Relaxed structures: amorphous As10Ge9In8Te73

A learned potential made each cell by melting and quenching, and DFT then relaxed it at 0 K.

A cell of the glass, with its volume free (As10Ge9In8Te73), relaxed in r2SCAN+rVV10:
100
Lattice="15.2241 0 0 0 15.2241 0 0 0 15.2241" pbc="T T T"
Te 5.838 14.964 0.008
Te 3.173 13.647 0.117
Te 11.178 11.555 0.293
Te 4.797 5.178 0.491
Ge 13.735 11.073 0.768
In 0.776 4.14 1.222
As 3.071 7.134 1.185
Te 14.37 8.589 1.24
Te 8.329 14.499 1.662
Te 14.84 1.661 1.786
Ge 5.313 10.496 1.977
Te 2.78 11.249 2.041
Te 11.01 5.98 2.073
Te 5.37 7.873 2.235
In 11.254 2.248 2.551
Te 1.667 5.956 3.107
As 11.27 8.412 3.07
Te 10.939 14.722 3.058
Te 13.745 12.071 3.182
Te 4.367 1.692 3.412
In 7.072 0.96 3.485
As 8.794 10.818 3.483
Te 12.824 4.466 3.599
Ge 14.611 9.586 3.627
Te 8.75 3.287 3.784
Te 1.403 13.857 3.864
Te 6.314 11.314 4.24
Te 8.916 8.335 4.31
Te 1.913 9.518 4.339
Te 0.49 2.705 4.746
Te 3.877 14.584 4.906
Te 6.284 5.502 5.053
Te 12.98 8.127 5.086
Te 10.432 11.704 5.348
As 0.072 0.182 5.62
Te 7.86 14.629 5.75
Te 4.337 7.343 5.81
In 9.212 1.818 6.201
As 5.782 3.214 6.269
Ge 12.379 3.986 6.31
Te 11.915 1.436 6.603
Te 3.415 11.414 6.661
Te 14.003 12.397 6.686
Te 14.884 4.173 7.045
Te 10.382 5.462 7.231
Te 0.538 8.107 7.161
Te 2.061 0.169 7.317
As 9.765 10.007 7.258
Te 3.698 4.057 7.636
In 0.889 10.855 7.642
Te 7.602 11.425 7.632
Te 6.252 0.215 8.217
Te 7.565 2.749 8.374
In 4.713 6.754 8.511
Te 7.524 6.97 8.568
Te 10.861 13.99 8.653
Te 13.502 8.289 8.842
Ge 13.465 13.709 8.845
As 5.792 10.019 8.947
Te 14.911 0.789 8.967
Te 4.512 12.347 9.089
Te 11.066 11.281 9.307
Ge 10.978 5.815 9.81
Te 13.597 5.644 9.907
Ge 3.8 2.934 10.034
Te 2.659 7.697 10.126
Te 4.263 0.469 10.472
As 10.401 8.166 10.506
Te 0.926 11.245 10.466
Te 1.351 3.547 10.618
Te 12.563 2.615 10.893
Ge 7.984 7.712 11.023
As 13.982 12.869 11.152
Te 0.626 14.766 11.309
Te 5.603 4.245 11.388
Te 6.57 9.893 11.443
Te 7.566 13.454 11.542
Te 10.217 4.02 11.575
Te 14.978 8.983 11.619
Te 11.583 14.324 12.305
Te 8.13 0.724 12.617
Te 3.529 7.239 12.727
Te 11.549 7.997 12.837
Te 11.019 11.593 12.755
Te 3.715 12.636 12.815
As 5.867 2.115 12.983
In 1.936 4.932 12.968
Te 7.841 5.967 13.085
In 13.606 2.821 13.536
Ge 6.173 12.874 13.661
Te 1.446 9.598 13.804
Te 14.603 5.402 14.227
Te 0.203 0.875 14.348
Te 0.182 12.118 14.299
Te 9.305 7.858 14.492
Te 7.368 3.22 14.817
Te 11.138 2.281 14.899
Te 3.032 3.127 14.905
Te 6.852 10.759 15.068
Te 11.578 14.632 15.195

A cell of the glass, with its volume free (As10Ge9In8Te73), relaxed in r2SCAN+rVV10:
100
Lattice="15.2084 0 0 0 15.2084 0 0 0 15.2084" pbc="T T T"
Te 13.321 0.641 0.316
As 5.886 14.982 0.313
Te 9.923 11.919 0.43
Ge 0.909 5.588 0.811
Ge 0.078 14.231 0.981
Te 13.528 5.294 1.146
Te 9.718 2.526 1.191
Te 4.72 5.973 1.235
Ge 3.948 13.729 1.283
Te 5.677 10.273 1.438
In 8.37 7.61 1.527
Te 10.086 5.314 1.602
In 11.912 13.613 1.612
In 3.465 8.557 1.724
Te 5.375 1.979 1.775
Te 2.142 0.435 1.853
Te 7.707 13.892 1.978
Te 10.976 8.513 2.315
Te 14.306 12.301 2.396
Te 14.117 2.77 2.55
Te 2.411 4.921 2.887
In 7.811 1.296 3.052
Te 14.834 8.42 3.145
In 11.405 2.201 3.443
Te 4.835 12.952 3.64
Te 8.927 10.946 3.914
Te 7.095 6.896 3.988
Te 10.978 14.726 4.033
As 8.088 4.497 4.105
Te 2.147 9.012 4.188
Ge 1.967 15.066 4.504
Te 15.067 4.734 4.565
Te 2.269 12.418 4.599
Te 14.623 0.548 4.823
Te 3.706 1.718 5.244
Te 10.704 4.31 5.291
Te 13.543 8.188 5.536
As 12.665 10.656 5.477
Te 9.401 8.857 5.69
Te 4.352 6.154 5.762
Te 8.075 12.827 5.775
Te 7.76 1.206 5.974
Te 6.461 3.763 6.095
Te 4.806 9.807 6.145
Ge 0.228 2.705 6.169
Te 14.505 12.198 6.606
In 10.22 2.187 7.155
As 5.921 7.717 7.266
Ge 6.314 11.618 7.269
As 2.356 2.377 7.391
Te 10.989 10.3 7.469
Te 11.905 15.139 7.516
Te 2.534 5.231 7.659
Te 4.457 13.322 7.934
Te 13.828 3.441 8.074
Te 1.503 8.897 8.105
Te 8.953 6.66 8.177
Te 0.967 14.963 8.151
As 14.814 10.638 8.696
Ge 13.931 0.939 8.831
Te 11.586 6.283 8.972
Te 7.624 10.568 9.283
Te 5.558 1.874 9.55
Te 4.811 7.227 9.607
Te 0.044 7.058 9.667
Te 9.757 3.225 9.826
As 7.664 5.054 9.823
Te 11.676 12.597 9.775
Te 8.292 14.204 9.865
Ge 5.662 14.484 9.911
Te 1.207 12.313 10.067
Ge 7.905 1.503 10.621
Te 5.436 9.735 10.721
Te 2.123 3.444 10.751
Te 11.27 7.681 11.326
In 13.925 13.287 11.284
Te 13.703 0.898 11.401
Te 13.877 4.584 11.733
Te 14.536 8.928 11.656
Te 10.66 10.993 11.801
Te 1.82 10.11 11.884
As 4.502 13.745 12.003
Te 1.625 1.046 12.086
Te 8.11 6.08 12.18
As 1.163 5.115 12.536
In 8.974 13.082 12.674
Te 5.906 4.513 12.866
Te 10.33 0.271 13.182
Te 8.023 1.737 13.226
Te 4.199 0.804 13.274
Te 12.208 5.941 13.429
Te 6.304 12.468 13.394
Te 4.029 6.357 13.744
Te 13.942 12.063 13.768
As 0.921 13.508 14.017
Te 1.485 3.498 14.56
Te 7.088 8.88 14.674
Te 11.417 9.607 14.991
Te 2.752 11.886 15.011
Te 1.328 8.021 15.108

A cell of the glass, with its volume free (As10Ge9In8Te73), relaxed in r2SCAN+rVV10:
100
Lattice="15.1169 0 0 0 15.1169 0 0 0 15.1169" pbc="T T T"
Te 8.188 13.449 0.008
Te 10.562 5.533 0.111
Te 10.426 10.124 0.354
As 8.063 8.024 0.674
In 7.929 1.095 0.819
Te 13.709 6.16 0.87
Ge 13.995 0.264 1.039
Te 2.653 5.421 1.215
Ge 3.802 12.056 1.245
Te 1.362 12.894 1.579
Te 4.12 9.423 1.654
In 1.94 2.717 1.757
Ge 4.068 0.204 1.997
Te 14.244 2.863 2.004
Te 5.778 2.257 2.196
As 10.868 13.893 2.158
Te 5.631 13.091 2.828
Te 13.474 9.939 3.044
As 10.887 2.824 3.117
Te 9.356 0.658 3.3
Te 4.569 5.646 3.253
Te 7.384 7.634 3.294
Te 12.979 14.57 3.522
Te 8.715 4.236 3.741
Te 0.944 9.346 3.828
Te 9.844 12.051 3.819
Te 10 8.599 3.853
As 5.533 9.669 3.877
Te 2.648 1.125 4.186
In 1.721 13.418 4.293
Te 0.073 5.487 4.536
Ge 14.586 2.808 4.752
Te 10.95 6.034 4.8
Te 3.996 7.772 5.008
In 12.511 11.827 4.973
Te 4.107 12.123 5.26
Te 11.915 2.964 5.508
Te 6.875 0.264 6.041
In 7.774 2.926 6.136
Te 13.154 7.401 6.234
Te 5.492 4.54 6.379
Te 15.025 12.631 6.412
Te 0.647 9.057 6.595
Te 10.902 14.15 6.699
Te 1.705 5.62 6.821
Te 7.92 11.255 6.786
Te 14.602 0.206 6.9
Te 11.548 9.709 6.979
Te 1.818 2.919 7.392
Te 3.107 10.467 7.513
Te 8.391 7.288 7.625
Ge 9.013 13.135 8.23
Ge 6.354 5.761 8.528
As 7.412 15.017 8.561
Te 12.479 0.185 8.715
Te 9.162 3.201 8.684
As 5.335 13.674 8.715
Te 4.912 2.618 8.896
Te 12.66 5.532 9.046
Te 13.185 10.693 8.995
Ge 10.033 5.757 9.099
Te 7.356 9.79 9.112
Te 4.17 7.034 9.217
Te 0.052 3.138 9.501
Te 1.751 12.085 9.489
As 6.998 3.916 10.117
Te 3.913 0.237 10.227
Te 1.177 8.207 10.351
As 9.36 12.44 10.562
Te 5.796 11.97 10.663
Te 11.262 10.68 10.965
Te 14.482 13.5 11.052
Te 10.106 14.912 11.111
Te 12.133 3.907 11.332
Te 9.116 6.625 11.371
Te 5.308 8.244 11.396
As 2.207 10.391 11.489
Te 4.073 4.363 11.87
Te 1.431 2.407 11.99
Te 6.332 1.33 12.366
Te 13.002 7.941 12.459
Te 14.354 0.675 12.611
Ge 11.269 5.976 12.713
Te 0.111 11.368 12.836
In 1.33 7.014 12.895
In 6.341 13.648 13.013
Te 8.913 9.639 13.16
Te 4.194 6.63 13.517
Te 8.594 2.487 13.599
Te 3.907 12.48 13.813
In 10.668 14.156 13.762
Te 0.1 4.711 14.011
Ge 4.872 2.939 14.217
Te 2.755 1.223 14.566
Te 6.384 9.738 14.661
Te 0.992 9.052 14.823
Te 12.304 12.075 14.757
Te 7.748 5.558 14.863
As 13.454 8.583 14.988
Te 11.704 1.266 15.094

A cell of the glass, with its volume free (As10Ge9In8Te73), relaxed in r2SCAN+rVV10:
100
Lattice="15.2463 0 0 0 15.2463 0 0 0 15.2463" pbc="T T T"
Te 13.062 1.561 0.242
Te 2.108 2.298 0.233
Te 3.292 9.396 0.26
Te 6.3 2.132 0.489
Te 5.801 12.584 0.515
In 1.1 4.995 0.622
Te 3.67 6.725 0.97
Te 11.839 13.078 1.063
As 13.916 11.449 1.441
Te 10.486 4.526 1.521
As 0.098 1.374 1.616
In 9.585 11.286 1.562
Te 15.221 7.653 1.706
Te 2.683 13.186 1.722
Te 8.244 1.267 2.263
Te 11.271 9.055 2.322
In 6.827 14.154 2.621
Te 0.065 13.255 2.851
Te 14.913 3.574 3.001
Te 5.272 10.121 3.255
Te 7.568 7.151 3.376
As 13.379 10.237 3.545
Te 4.195 2.955 3.703
In 11.29 13.824 3.809
Te 11.516 5.332 3.951
Te 8.713 12.488 3.991
Ge 10.067 7.529 4.126
Te 4.226 14.242 4.138
Te 11.531 1.291 4.291
Te 0.43 6.402 4.374
In 1.642 2.491 4.791
Ge 4.187 11.711 4.988
As 7.042 9.658 5.198
Te 4.01 7.239 5.309
Te 1.669 11.099 5.349
Te 12.707 11.966 5.361
Te 0.775 15.21 5.522
Te 8.047 0.896 5.774
As 6.554 7.31 5.857
As 5.37 3.469 5.992
Te 14.008 7.808 6.058
Te 13.422 1.003 6.355
Te 9.193 4.637 6.391
Te 10.262 8.743 6.408
Te 1.237 4.448 6.842
Ge 3.749 5.133 6.873
Te 5.855 14.885 6.874
Te 5.848 11.332 7.028
As 13.123 5.569 7.191
Ge 10.8 6.378 7.451
Te 4.296 1.829 7.71
Ge 2.179 11.017 7.877
In 9.564 0.615 8.076
Te 11.636 2.384 8.539
Te 9.909 13.028 8.481
Te 4.045 9.327 8.732
Te 7.851 4.358 8.834
Te 2.849 13.32 8.794
Te 13.805 13.289 8.933
Te 0.073 9.977 9.091
Te 4.228 5.695 9.454
Te 14.712 2.022 9.618
Te 7.685 7.005 9.565
Te 1.938 7.604 9.576
Te 13.818 6.167 9.695
Ge 10.284 7.05 9.748
Te 11.413 9.395 9.871
Te 7.63 13.101 10.12
Te 7.931 0.963 10.345
Te 2.079 1.7 10.604
As 0.506 13.892 10.61
Te 7.353 10.301 10.683
In 11.739 13.767 10.775
Ge 0.816 11.501 11.157
Te 11.658 5.438 11.282
In 2.575 4.292 11.438
Te 3.511 11.254 11.391
Te 10.697 1.315 11.484
Ge 9.743 10.165 11.722
Te 13.747 1.738 12.249
Te 5.361 7.899 12.441
Te 4.685 15.021 12.42
Te 10.601 12.293 12.847
Te 14.095 14.255 12.828
As 2.98 8.909 12.935
Te 8.524 4.494 12.987
Te 0.282 5.064 13.015
Te 14.984 7.965 12.96
Te 2.726 13.292 13.301
Te 4.542 3.663 13.384
Te 6.845 13.527 13.355
As 7.624 1.961 13.491
Te 15.157 10.994 13.488
Te 9.672 8.353 13.599
Te 9.876 0.856 14.247
Ge 5.254 5.998 14.217
Te 13.092 7.792 14.921
Te 7.901 10.096 14.94
Te 12.716 4.294 15.14
Te 7.644 5.732 15.238

A cell of the glass, with its volume free (As10Ge9In8Te73), relaxed in r2SCAN+rVV10:
100
Lattice="15.0893 0 0 0 15.0893 0 0 0 15.0893" pbc="T T T"
Te 7.836 14.286 0.174
Te 0.793 0.906 0.448
Te 5.31 1.608 0.938
Te 0.577 10.804 0.899
Te 1.434 6.782 1.017
As 1.611 3.476 1.065
As 13.409 1.802 1.247
In 11.554 9.222 1.192
Ge 9.897 0.322 1.392
Te 9.484 11.092 1.42
Te 9.641 6.906 1.47
In 13.836 5.907 1.56
Te 13.315 12.015 1.81
Te 5.539 11.705 1.919
As 7.582 8.582 2.041
Te 9.444 2.758 2.302
In 4.377 14.342 2.253
Te 3.714 3.122 2.622
Te 6.069 6.407 2.643
Te 1.608 14.205 2.808
Te 14.95 3.637 3.096
Te 13.096 8.035 3.364
Te 11.018 14.124 3.417
Te 13.038 0.985 3.672
Te 1.889 6.33 3.759
Te 3.832 8.37 3.951
Te 9.859 10.7 4.21
As 7.835 9.067 4.467
Ge 8.532 1.775 4.575
Te 1.469 9.951 4.553
Te 5.831 10.876 4.55
Te 7.621 14.389 4.676
Te 9.501 5.695 4.926
Te 2.793 12.482 4.915
Te 4.955 0.003 4.982
Te 6.645 3.516 5.302
Ge 11.891 6.708 5.292
Te 13.705 12.251 5.393
As 0.316 14.126 6.132
Te 13.664 4.973 6.174
Te 10.404 1.797 6.421
Te 3.052 3.544 6.577
Te 11.884 8.69 7.039
Ge 9.898 4.271 7.136
Te 2.577 6.277 7.13
Te 0.882 9.342 7.265
Te 13.458 0.275 7.559
Te 0.692 2.621 7.661
Te 7.054 7.282 7.698
Te 12.08 12.917 7.653
As 2.658 11.322 7.855
Te 7.514 3.291 7.968
Te 8.807 10.582 7.979
Te 5.486 12.979 8.406
In 13.172 6.47 8.466
Te 1.063 13.266 8.479
As 5.738 5.229 8.642
Ge 9.924 8.25 8.96
Te 4.942 8.859 8.988
Te 8.537 13.935 9.345
Te 10.805 5.133 9.438
Ge 6.657 10.905 9.408
Te 4.469 2.068 9.572
Te 2.072 6.041 9.872
Te 14.581 8.044 10.255
Te 10.884 1.889 10.359
In 1.804 2.991 10.351
Te 2.728 10.625 10.427
Te 11.142 14.185 10.429
Te 12.033 9.393 10.672
Ge 4.245 12.885 11.011
Te 1.736 0.13 11.304
As 8.417 2.12 11.338
Te 6.279 5.358 11.309
Te 14.085 3.338 11.411
In 4.238 7.397 11.48
As 7.539 14.811 11.572
Te 14.163 0.403 12.037
Te 8.528 7.092 11.981
Te 6.442 11.43 12.009
Te 5.142 1.908 12.272
Te 14.546 12.484 12.468
Te 11.659 7.31 12.736
Te 2.797 3.855 13.056
Te 2.167 8.37 13.142
Te 9.963 11.526 13.14
As 9.398 14.122 13.12
Te 0.11 4.714 13.501
Ge 3.056 0.78 13.598
Te 6.159 8.756 13.683
Te 8.55 2.711 13.902
Te 3.582 13.162 14.109
Te 13.483 8.845 14.262
In 12.381 12.495 14.275
In 8.45 5.5 14.351
Te 11.802 0.38 14.608
Ge 1.009 13.072 14.633
Te 11.855 4.974 14.913
Te 5.629 6.002 15.007
Te 3.835 9.602 15.033

A cell of the glass, with its volume free (As10Ge9In8Te73), relaxed in r2SCAN+rVV10:
100
Lattice="15.0622 0 0 0 15.0622 0 0 0 15.0622" pbc="T T T"
Te 5.186 7.953 0.029
As 8.142 4.931 0.189
Te 0.257 14.08 0.287
Ge 0.281 8.047 0.371
Te 12.613 0.078 0.629
Te 3.154 13.288 0.639
In 6.545 0.474 0.777
Te 11.73 11.189 1.031
Te 9.006 8.268 1.121
Te 10.497 4.096 1.275
In 14.467 11.452 1.609
Te 6.193 4.331 1.814
Te 9.137 15.041 1.949
Te 3.416 9.623 2.324
Te 2.831 1.936 2.44
In 13.312 6.181 2.545
As 15.059 4.084 2.622
Te 2.176 5.669 2.659
Te 7.995 12.093 2.71
Ge 4.861 0.35 2.937
Te 14.832 8.64 2.882
Te 13.044 1.461 2.995
In 0.549 0.178 3.126
Te 10.563 6.327 3.099
Te 6.131 6.639 3.387
Te 7.577 9.625 4.071
In 2.703 11.664 4.098
Te 0.002 12.586 4.185
Ge 8.371 0.34 4.454
Te 6.231 1.783 4.702
Te 4.567 13.603 4.806
Te 11.155 13.237 5.052
Te 10.517 3.882 5.193
As 8.484 13.014 5.167
Te 0.114 3.843 5.273
Te 1.853 1.262 5.534
Te 11.449 10.565 5.673
Te 6.777 5.508 5.876
Te 13.477 6.27 6.043
Te 4.283 4.313 6.134
Te 6.167 10.52 6.318
Te 9.819 1.397 6.388
Te 3.176 7.001 6.355
Te 9.691 7.619 6.515
Te 2.709 10.146 6.566
Te 15.001 9.767 6.707
Te 13.23 1.124 6.978
As 12.022 4.459 7.295
Te 0.669 0.207 7.853
In 7.856 9.052 8.03
Te 6.005 0.965 8.123
As 13.913 12.336 8.139
Te 7.861 14.048 8.205
Ge 1.479 6.469 8.282
As 1.185 4.021 8.374
Ge 10.313 5.924 8.389
Te 11.893 14.195 8.412
As 14.452 7.843 8.452
Te 11.817 10.674 8.453
Te 3.606 13.505 9.058
Te 8.354 4.414 9.237
Te 6.246 7.125 9.358
Ge 4.169 9.004 9.466
Te 3.508 3.677 9.583
Te 6.265 11.933 9.688
Te 10.189 2.3 9.948
Te 14.294 3.928 10.134
Te 8.71 10.539 10.285
Te 2.151 11.388 10.311
Te 11.407 7.171 10.483
Te 14.678 12.794 10.627
Te 2.529 7.1 10.7
Te 6.177 1.73 10.834
Te 0.257 8.72 10.978
Te 12.271 14.941 11.05
In 4.128 14.973 11.469
Ge 7.169 8.372 11.635
Te 5.011 10.069 11.827
Te 1.468 0.755 11.908
Ge 2.36 3.243 11.88
Te 11.123 3.552 12.241
Te 12.075 10.321 12.214
Te 8.042 14.482 12.191
Te 9.365 6.857 12.295
As 0.423 4.714 12.383
Te 5.861 6.263 12.985
Te 5.61 13.728 13.698
As 11.828 12.488 13.757
Te 7.542 2.619 13.993
Te 3.868 3.253 13.979
Te 9.219 12.663 14.047
Te 10.326 1.75 14.217
Te 14.535 3.031 14.156
Te 0.641 10.409 14.22
In 11.15 8.713 14.371
Ge 1.746 1.52 14.583
Te 13.179 6.717 14.647
Te 7.189 9.837 14.618
As 3.231 10.736 15.044
Te 2.166 6.194 15.055
